Relaxed crystal structures

InAlN2 (P3m1), relaxed in r2SCAN:
{"group": "P3m1", "cell": {"a": 3.308, "c": 5.454}, "sites": [["Al", "1b", "1/3", "2/3", 0], ["N", "1b", "1/3", "2/3", 0.341], ["In", "1c", "2/3", "1/3", 0.4995], ["N", "1c", "2/3", "1/3", 0.8996]]}

InAlN2 (P1), no spin, relaxed in r2SCAN:
{"group": "P1", "cell": {"a": 5.73, "b": 6.681, "c": 10.657, "alpha": 89.75, "beta": 89.87, "gamma": 90.08}, "sites": [["In", "1a", 0.0833, 0.125, 0], ["Al", "1a", 0.0841, 0.6479, -0.0027], ["In", "1a", 0.5882, 0.3958, -0.005], ["Al", "1a", 0.5943, 0.8826, -0.0072], ["N", "1a", 0.0653, 0.1359, 0.2005], ["N", "1a", 0.0614, 0.6433, 0.1831], ["N", "1a", 0.6165, 0.3849, 0.1977], ["N", "1a", 0.6206, 0.8896, 0.1694], ["Al", "1a", 0.9147, 0.8904, 0.2467], ["Al", "1a", 0.929, 0.3875, 0.2485], ["In", "1a", 0.4234, 0.6449, 0.2409], ["In", "1a", 0.4266, 0.1271, 0.2533], ["N", "1a", 0.8981, 0.9098, 0.4273], ["N", "1a", 0.9483, 0.371, 0.4291], ["N", "1a", 0.4442, 0.6624, 0.4392], ["N", "1a", 0.4047, 0.1102, 0.4582], ["Al", "1a", 0.0776, 0.1284, 0.4942], ["In", "1a", 0.0893, 0.652, 0.4954], ["In", "1a", 0.5902, 0.3864, 0.4976], ["Al", "1a", 0.5946, 0.8868, 0.5027], ["N", "1a", 0.0559, 0.1145, 0.675], ["N", "1a", 0.1082, 0.6663, 0.6959], ["N", "1a", 0.5642, 0.4107, 0.7002], ["N", "1a", 0.6083, 0.8601, 0.682], ["Al", "1a", 0.9163, 0.8804, 0.7469], ["In", "1a", 0.9288, 0.3956, 0.7461], ["Al", "1a", 0.4203, 0.6499, 0.7524], ["In", "1a", 0.4155, 0.1228, 0.7398], ["N", "1a", 0.9042, 0.8648, 0.9272], ["N", "1a", 0.9493, 0.4081, 0.9449], ["N", "1a", 0.4028, 0.6651, 0.9359], ["N", "1a", 0.4405, 0.1157, 0.9413]]}

GaAlN2 (Pna21), relaxed in r2SCANh:
{"group": "Pna2_1", "cell": {"a": 5.433, "b": 6.27, "c": 5.078}, "sites": [["Ga", "4a", 0.0848, 0.1248, 0], ["Al", "4a", 0.0822, 0.6251, -0.0003], ["N", "4a", 0.0783, 0.6197, 0.3718], ["N", "4a", 0.0882, 0.1304, 0.3849]]}
